Relaxed structures from a DFT study of Ge on Si's site at the 90° Shockley partial in Si (Fd-3m)

They can include metastable forms and reference structures, such as a clean host or a free molecule. Learned potentials proposed many of the starting structures, and made any amorphous part.

The defect in the dipole's cell (GeSi575, charge +2), relaxed in r2SCAN:
576
Lattice="18.8602 -18.9094 0.0129 21.0645 18.9094 -0.0214 0 0 15.3992" pbc="T T T"
Si 19.639 -16.148 0.018
Si 21.832 -15.349 0.02
Si 15.068 -12.992 0.014
Si 21.735 -12.989 0.014
Si 17.29 -12.201 0.016
Si 23.923 -12.162 0.012
Si 10.547 -9.857 0.014
Si 17.26 -9.833 0.012
Si 23.898 -9.818 0.008
Si 19.485 -9.052 0.011
Si 19.518 -6.688 0.012
Si 26.128 -6.697 0.001
Si 8.262 -5.884 0.01
Si 15.069 -5.896 0.005
Si 21.746 -5.901 0.008
Si 28.341 -5.93 0.022
Si 28.385 -3.584 0.031
Si 15.168 -3.529 0.005
Si 21.854 -3.539 0.009
Si 3.684 -2.759 0.02
Si 17.441 -2.757 0.005
Si 24.088 -2.752 0
Si 17.74 -0.406 0.014
Si 1.084 0.396 0.029
Si 19.978 0.397 -0.005
Si 20.263 2.748 0.006
Si 7.341 2.788 0.002
Si 13.746 2.892 0.017
Si 29.325 3.434 0.041
Si 22.512 3.542 0.005
Si 15.955 3.603 0.007
Si 36.233 3.551 0
Si 29.362 5.832 0.022
Si 16.018 5.939 0.01
Si 22.622 5.903 0.005
Si 18.229 6.708 0.003
Si 24.866 6.677 0.007
Si 31.606 6.654 -0.005
Si 24.897 9.046 0.004
Si 11.644 9.061 -0.009
Si 18.252 9.057 0.006
Si 13.851 9.825 0.025
Si 20.461 9.846 -0.001
Si 27.132 9.828 0.015
Si 20.426 12.205 -0.003
Si 27.107 12.204 0.002
Si 16.023 12.942 -0.011
Si 22.636 12.992 -0.004
Si 22.537 15.354 -0.007
Si 18.108 16.132 -0.012
Si 3.347 -0.399 0.081
Si 7.631 0.426 0.073
Si 13.827 12.159 0.058
Si 30.599 -2.85 0.157
Si 13.351 0.61 0.263
Si 31.138 -0.605 0.663
Si 11.136 0.614 1.255
Si 33.343 -0.599 1.663
Si 11.72 -3.425 1.807
Si 10.579 2.865 1.76
Si 16.321 -16.145 1.942
Si 18.526 -15.346 1.944
Si 18.419 -12.986 1.938
Si 25.023 -12.959 1.923
Si 13.899 -12.244 1.938
Si 20.628 -12.199 1.936
Si 13.895 -9.854 1.93
Si 20.595 -9.839 1.933
Si 27.187 -9.819 1.908
Si 16.133 -9.058 1.939
Si 29.407 -9.094 1.926
Si 9.432 -9.039 1.943
Si 22.804 -9.042 1.934
Si 29.401 -6.774 1.933
Si 16.167 -6.682 1.941
Si 22.834 -6.689 1.932
Si 9.437 -6.635 1.931
Si 18.413 -5.906 1.937
Si 25.049 -5.909 1.925
Si 11.688 -5.824 1.87
Si 25.14 -3.556 1.928
Si 4.836 -3.536 1.949
Si 18.519 -3.54 1.941
Si 33.75 -2.891 1.928
Si 20.769 -2.751 1.93
Si 14.057 -2.702 1.909
Si 21.049 -0.397 1.914
Si 27.607 -0.432 1.882
Si 23.32 0.39 1.863
Si 37.71 0.403 1.914
Si 23.624 2.741 1.919
Si 4.076 2.76 1.934
Si 16.969 2.754 1.937
Ge 32.726 3.386 1.928
Si 19.195 3.543 1.933
Si 25.916 3.491 1.915
Si 6.231 3.606 1.905
Si 12.714 3.727 1.921
Si 32.718 5.841 1.92
Si 19.301 5.901 1.93
Si 25.991 5.869 1.922
Si 12.735 6.035 1.932
Si 14.952 6.737 1.935
Si 21.525 6.694 1.928
Si 8.344 6.767 1.863
Si 28.269 9.031 1.938
Si 14.955 9.066 1.946
Si 21.56 9.057 1.928
Si 17.156 9.846 1.93
Si 23.785 9.843 1.926
Si 17.119 12.192 1.928
Si 23.76 12.21 1.924
Si 19.314 12.986 1.923
Si 25.984 13.006 1.927
Si 19.211 15.34 1.915
Si 21.401 16.142 1.916
Si 21.081 18.503 1.925
Si 31.596 -6.008 2.02
Si 27.356 -2.787 1.957
Si 7.061 -2.708 1.956
Si 14.53 -0.374 2.011
Si 4.48 0.412 2
Si 16.748 0.399 1.962
Si 30.344 2.638 2.031
Si 28.252 6.631 1.96
Si 31.575 -3.683 2.09
Si 6.791 -0.342 2.107
Si 29.8 0.333 2.323
Si 11.235 -0.344 3.462
Si 34.259 0.334 3.683
Si 9.472 3.681 3.696
Si 26.09 -9.069 3.839
Si 12.776 -9.029 3.847
Si 12.792 -6.63 3.825
Si 24.075 -2.758 3.848
Si 10.66 -2.65 3.754
Si 24.296 -0.402 3.824
Si 36.569 -0.418 3.786
Si 1.104 0.404 3.847
Si 26.513 0.371 3.776
Si 13.686 2.781 3.828
Si 22.526 3.538 3.844
Si 36.217 3.535 3.84
Si 22.633 5.905 3.848
Si 9.449 6.006 3.766
Si 24.879 6.683 3.844
Si 24.915 9.06 3.846
Si 20.417 12.195 3.849
Si 27.15 12.252 3.847
Si 22.626 12.983 3.847
Si 22.52 15.342 3.841
Si 18.111 16.144 3.838
Si 19.645 -16.145 3.869
Si 21.836 -15.344 3.87
Si 15.061 -13.007 3.858
Si 21.731 -12.99 3.862
Si 17.286 -12.212 3.861
Si 23.926 -12.195 3.857
Si 10.546 -9.863 3.866
Si 17.26 -9.845 3.859
Si 23.889 -9.849 3.856
Si 19.485 -9.06 3.857
Si 19.52 -6.697 3.857
Si 26.093 -6.741 3.851
Si 28.309 -6.039 3.854
Si 15.053 -5.87 3.864
Si 21.744 -5.904 3.855
Si 8.325 -5.804 3.865
Si 28.331 -3.731 3.864
Si 34.815 -3.609 3.88
Si 15.128 -3.492 3.87
Si 21.85 -3.546 3.853
Si 8.313 -3.389 3.855
Si 3.66 -2.768 3.865
Si 17.42 -2.743 3.867
Si 3.335 -0.407 3.87
Si 17.725 -0.393 3.923
Si 13.431 0.423 3.902
Si 19.996 0.395 3.872
Si 20.276 2.749 3.855
Si 26.982 2.7 3.879
Si 34.002 2.695 3.855
Si 7.296 2.891 3.857
Si 15.903 3.551 3.857
Si 29.356 5.825 3.915
Si 15.995 5.905 3.86
Si 31.605 6.645 3.859
Si 18.211 6.685 3.853
Si 11.644 6.771 3.852
Si 18.241 9.038 3.851
Si 11.638 9.092 3.859
Si 13.858 9.816 3.878
Si 20.45 9.835 3.852
Si 27.153 9.859 3.855
Si 13.841 12.139 3.909
Si 16.022 12.956 3.862
Si 30.466 -2.869 4.025
Si 29.315 3.425 3.984
Si 7.703 0.601 4.123
Si 29.907 -0.619 4.531
Si 9.907 0.604 5.123
Si 27.693 -0.614 5.523
Si 10.447 2.848 5.628
Si 11.711 -3.435 5.739
Si 33.414 -0.432 5.713
Si 37.699 0.396 5.705
Si 8.358 6.747 5.715
Si 21.102 18.51 5.744
Si 16.302 -16.152 5.789
Si 18.513 -15.356 5.794
Si 18.409 -12.995 5.789
Si 25.021 -12.945 5.796
Si 13.939 -12.205 5.783
Si 20.62 -12.208 5.788
Si 13.913 -9.828 5.771
Si 20.585 -9.849 5.786
Si 27.194 -9.829 5.761
Si 22.794 -9.06 5.779
Si 29.401 -9.065 5.794
Si 9.43 -9.043 5.792
Si 16.148 -9.048 5.781
Si 16.179 -6.679 5.779
Si 22.816 -6.711 5.782
Si 29.397 -6.743 5.802
Si 9.435 -6.644 5.787
Si 31.604 -6.001 5.843
Si 18.423 -5.906 5.78
Si 25.027 -5.943 5.775
Si 11.682 -5.831 5.764
Si 4.82 -3.552 5.781
Si 25.089 -3.606 5.779
Si 18.532 -3.545 5.78
Si 27.298 -2.896 5.769
Si 20.781 -2.751 5.779
Si 33.705 -2.794 5.784
Si 7.031 -2.709 5.771
Si 14.018 -2.696 5.818
Si 21.066 -0.399 5.791
Si 4.319 0.406 5.823
Si 16.589 0.405 5.846
Si 23.304 0.403 5.772
Si 16.956 2.748 5.785
Si 4.079 2.772 5.783
Si 23.602 2.754 5.782
Si 19.19 3.536 5.776
Si 25.873 3.528 5.782
Si 32.86 3.509 5.792
Si 6.239 3.628 5.801
Si 12.66 3.581 5.754
Si 12.704 5.927 5.763
Si 19.299 5.898 5.778
Si 25.976 5.895 5.78
Si 32.783 5.884 5.775
Si 14.917 6.693 5.784
Si 21.527 6.686 5.774
Si 28.23 6.666 5.81
Si 14.938 9.034 5.8
Si 21.56 9.049 5.774
Si 28.26 9.051 5.788
Si 17.147 9.815 5.777
Si 23.785 9.832 5.773
Si 17.122 12.159 5.773
Si 23.755 12.199 5.769
Si 19.31 12.985 5.772
Si 25.977 12.992 5.771
Si 19.215 15.345 5.766
Si 21.407 16.145 5.767
Si 31.578 -3.678 5.898
Si 6.527 -0.375 5.884
Si 14.267 -0.335 5.948
Si 30.635 2.68 5.888
Si 31.231 0.372 6.174
Si 9.814 -0.376 7.31
Si 26.778 0.333 7.538
Si 10.411 -2.682 7.597
Si 24.456 -0.408 7.64
Si 34.517 0.372 7.601
Si 9.467 3.673 7.587
Si 9.441 5.996 7.642
Si 19.641 -16.148 7.719
Si 21.833 -15.349 7.72
Si 15.068 -12.994 7.714
Si 21.735 -12.989 7.713
Si 17.29 -12.201 7.716
Si 23.923 -12.162 7.712
Si 10.549 -9.863 7.716
Si 17.259 -9.834 7.712
Si 23.898 -9.818 7.708
Si 12.784 -9.051 7.698
Si 19.485 -9.052 7.71
Si 26.107 -9.038 7.685
Si 12.814 -6.666 7.675
Si 19.518 -6.688 7.711
Si 26.128 -6.697 7.7
Si 8.262 -5.883 7.711
Si 15.068 -5.896 7.705
Si 21.746 -5.901 7.707
Si 28.341 -5.93 7.722
Si 28.385 -3.585 7.731
Si 34.806 -3.633 7.685
Si 8.186 -3.51 7.699
Si 15.168 -3.53 7.705
Si 21.854 -3.539 7.709
Si 3.684 -2.759 7.72
Si 17.441 -2.757 7.705
Si 24.088 -2.751 7.7
Si 17.74 -0.406 7.714
Si 36.725 -0.409 7.662
Si 1.084 0.396 7.729
Si 19.977 0.397 7.695
Si 20.262 2.748 7.706
Si 27.027 2.694 7.667
Si 34.014 2.707 7.717
Si 7.341 2.789 7.702
Si 13.746 2.892 7.716
Si 29.334 3.434 7.745
Si 22.511 3.542 7.706
Si 36.226 3.55 7.704
Si 15.955 3.603 7.706
Si 29.363 5.831 7.721
Si 16.018 5.939 7.71
Si 22.622 5.903 7.705
Si 31.609 6.646 7.698
Si 11.647 6.739 7.683
Si 18.229 6.708 7.703
Si 24.865 6.677 7.707
Si 24.897 9.046 7.704
Si 11.644 9.061 7.691
Si 18.251 9.057 7.705
Si 13.851 9.825 7.724
Si 20.46 9.846 7.699
Si 27.131 9.828 7.715
Si 20.425 12.205 7.697
Si 27.107 12.204 7.702
Si 16.024 12.94 7.689
Si 22.636 12.992 7.695
Si 22.537 15.354 7.693
Si 18.106 16.134 7.688
Si 3.348 -0.399 7.78
Si 7.631 0.426 7.773
Si 13.827 12.158 7.757
Si 30.598 -2.852 7.856
Si 13.35 0.61 7.963
Si 31.138 -0.607 8.361
Si 11.136 0.614 8.955
Si 33.342 -0.605 9.362
Si 11.72 -3.426 9.506
Si 10.578 2.865 9.46
Si 16.321 -16.144 9.641
Si 18.526 -15.345 9.644
Si 18.419 -12.986 9.638
Si 25.023 -12.959 9.623
Si 13.895 -12.253 9.637
Si 20.628 -12.198 9.636
Si 13.891 -9.86 9.629
Si 20.595 -9.838 9.633
Si 27.187 -9.819 9.607
Si 16.13 -9.062 9.638
Si 29.407 -9.095 9.626
Si 9.432 -9.04 9.643
Si 22.805 -9.042 9.633
Si 29.401 -6.775 9.633
Si 16.165 -6.685 9.641
Si 22.835 -6.688 9.632
Si 9.437 -6.637 9.63
Si 18.411 -5.907 9.636
Si 25.05 -5.908 9.625
Si 11.688 -5.824 9.569
Si 25.142 -3.554 9.628
Si 4.836 -3.536 9.649
Si 18.519 -3.541 9.641
Si 33.749 -2.895 9.628
Si 20.769 -2.751 9.63
Si 14.056 -2.702 9.609
Si 21.049 -0.398 9.613
Si 27.614 -0.426 9.583
Si 23.319 0.39 9.562
Si 37.709 0.404 9.614
Si 23.624 2.741 9.618
Si 4.077 2.76 9.634
Si 16.968 2.754 9.637
Si 32.732 3.389 9.629
Si 19.193 3.543 9.633
Si 25.917 3.491 9.614
Si 6.232 3.606 9.605
Si 12.714 3.727 9.621
Si 32.719 5.804 9.62
Si 19.301 5.901 9.63
Si 25.992 5.868 9.621
Si 12.735 6.035 9.631
Si 14.951 6.737 9.634
Si 21.524 6.694 9.628
Si 8.344 6.767 9.563
Si 28.269 9.03 9.638
Si 14.955 9.066 9.646
Si 21.56 9.057 9.627
Si 17.156 9.845 9.629
Si 23.785 9.844 9.626
Si 17.119 12.191 9.627
Si 23.759 12.211 9.624
Si 19.314 12.987 9.622
Si 25.983 13.006 9.627
Si 19.21 15.341 9.614
Si 21.4 16.142 9.616
Si 21.081 18.503 9.624
Si 31.595 -6.01 9.719
Si 27.359 -2.784 9.657
Si 7.061 -2.708 9.656
Si 14.53 -0.374 9.71
Si 4.48 0.412 9.7
Si 16.747 0.399 9.662
Si 30.384 2.648 9.731
Si 28.252 6.63 9.66
Si 31.573 -3.684 9.789
Si 6.792 -0.342 9.807
Si 29.811 0.341 10.023
Si 11.234 -0.343 11.162
Si 34.252 0.339 11.377
Si 9.472 3.681 11.396
Si 26.09 -9.069 11.539
Si 12.775 -9.031 11.546
Si 12.792 -6.631 11.525
Si 24.076 -2.757 11.548
Si 10.66 -2.65 11.454
Si 24.297 -0.402 11.523
Si 36.565 -0.414 11.484
Si 1.104 0.404 11.546
Si 26.514 0.371 11.474
Si 33.984 2.706 11.524
Si 13.686 2.781 11.528
Si 22.524 3.538 11.543
Si 36.21 3.534 11.535
Si 22.633 5.904 11.548
Si 9.449 6.006 11.466
Si 24.879 6.683 11.543
Si 24.914 9.06 11.546
Si 20.417 12.195 11.548
Si 27.15 12.252 11.547
Si 22.626 12.983 11.546
Si 22.52 15.342 11.54
Si 18.109 16.146 11.537
Si 19.647 -16.145 11.567
Si 21.837 -15.344 11.569
Si 15.061 -13.008 11.557
Si 21.731 -12.99 11.562
Si 17.285 -12.213 11.56
Si 23.926 -12.195 11.557
Si 10.547 -9.869 11.563
Si 17.26 -9.845 11.558
Si 23.889 -9.849 11.555
Si 19.485 -9.06 11.557
Si 19.52 -6.697 11.556
Si 26.093 -6.74 11.55
Si 28.31 -6.038 11.553
Si 15.053 -5.871 11.563
Si 21.744 -5.904 11.555
Si 8.324 -5.803 11.563
Si 28.331 -3.731 11.564
Si 34.815 -3.611 11.578
Si 15.127 -3.493 11.57
Si 21.85 -3.546 11.552
Si 8.312 -3.389 11.554
Si 3.66 -2.768 11.564
Si 17.42 -2.744 11.566
Si 3.335 -0.407 11.57
Si 17.725 -0.393 11.622
Si 13.431 0.423 11.602
Si 19.995 0.395 11.571
Si 20.275 2.748 11.554
Si 26.988 2.7 11.576
Si 7.296 2.891 11.557
Si 15.902 3.551 11.556
Si 29.357 5.823 11.615
Si 15.995 5.905 11.56
Si 31.608 6.636 11.554
Si 18.21 6.685 11.552
Si 11.644 6.771 11.552
Si 18.24 9.038 11.551
Si 11.638 9.091 11.559
Si 13.858 9.816 11.578
Si 20.45 9.835 11.552
Si 27.153 9.859 11.555
Si 13.841 12.139 11.609
Si 16.022 12.955 11.561
Si 30.466 -2.868 11.725
Si 29.325 3.424 11.678
Si 7.703 0.601 11.822
Si 29.909 -0.617 12.23
Si 9.907 0.604 12.823
Si 27.694 -0.613 13.221
Si 10.447 2.848 13.328
Si 11.711 -3.435 13.439
Si 33.413 -0.433 13.409
Si 37.699 0.396 13.403
Si 8.358 6.747 13.415
Si 21.102 18.51 13.442
Si 16.302 -16.152 13.483
Si 18.512 -15.356 13.489
Si 18.409 -12.995 13.489
Si 25.021 -12.945 13.496
Si 13.939 -12.205 13.482
Si 20.62 -12.208 13.488
Si 13.913 -9.828 13.47
Si 20.585 -9.849 13.485
Si 27.194 -9.829 13.46
Si 22.794 -9.06 13.479
Si 29.401 -9.065 13.494
Si 9.429 -9.043 13.487
Si 16.148 -9.047 13.481
Si 16.179 -6.679 13.478
Si 22.816 -6.711 13.482
Si 29.397 -6.743 13.502
Si 9.435 -6.644 13.484
Si 31.603 -6 13.542
Si 18.423 -5.906 13.48
Si 25.027 -5.943 13.475
Si 11.682 -5.831 13.463
Si 4.82 -3.552 13.48
Si 25.09 -3.606 13.478
Si 18.532 -3.545 13.48
Si 27.299 -2.895 13.468
Si 20.781 -2.751 13.478
Si 33.704 -2.794 13.481
Si 7.031 -2.709 13.47
Si 14.018 -2.696 13.518
Si 21.066 -0.399 13.49
Si 4.319 0.406 13.522
Si 16.589 0.405 13.545
Si 23.304 0.403 13.47
Si 16.956 2.748 13.484
Si 4.078 2.772 13.483
Si 23.601 2.754 13.479
Si 19.19 3.536 13.475
Si 25.873 3.528 13.477
Si 32.859 3.51 13.478
Si 6.239 3.628 13.5
Si 12.66 3.581 13.454
Si 12.704 5.927 13.463
Si 19.299 5.898 13.477
Si 25.976 5.895 13.479
Si 32.783 5.884 13.475
Si 14.917 6.693 13.484
Si 21.527 6.686 13.473
Si 28.23 6.666 13.509
Si 14.938 9.034 13.5
Si 21.56 9.049 13.474
Si 28.26 9.051 13.487
Si 17.147 9.815 13.476
Si 23.785 9.832 13.472
Si 17.122 12.159 13.473
Si 23.755 12.199 13.468
Si 19.31 12.985 13.471
Si 25.977 12.992 13.47
Si 19.215 15.345 13.464
Si 21.407 16.145 13.466
Si 31.577 -3.677 13.597
Si 6.527 -0.375 13.584
Si 14.267 -0.335 13.647
Si 30.635 2.68 13.588
Si 31.231 0.373 13.875
Si 9.814 -0.376 15.009
Si 26.776 0.333 15.236
Si 10.411 -2.682 15.296
Si 24.455 -0.408 15.338
Si 34.522 0.365 15.294
Si 9.467 3.673 15.287
Si 9.441 5.996 15.342
Si 12.784 -9.05 15.396
Si 26.107 -9.038 15.385
Si 12.814 -6.665 15.374
Si 34.806 -3.63 15.384
Si 8.187 -3.511 15.398
Si 36.729 -0.413 15.36
Si 27.021 2.695 15.363
Si 34.033 2.697 15.384
Si 11.647 6.739 15.383
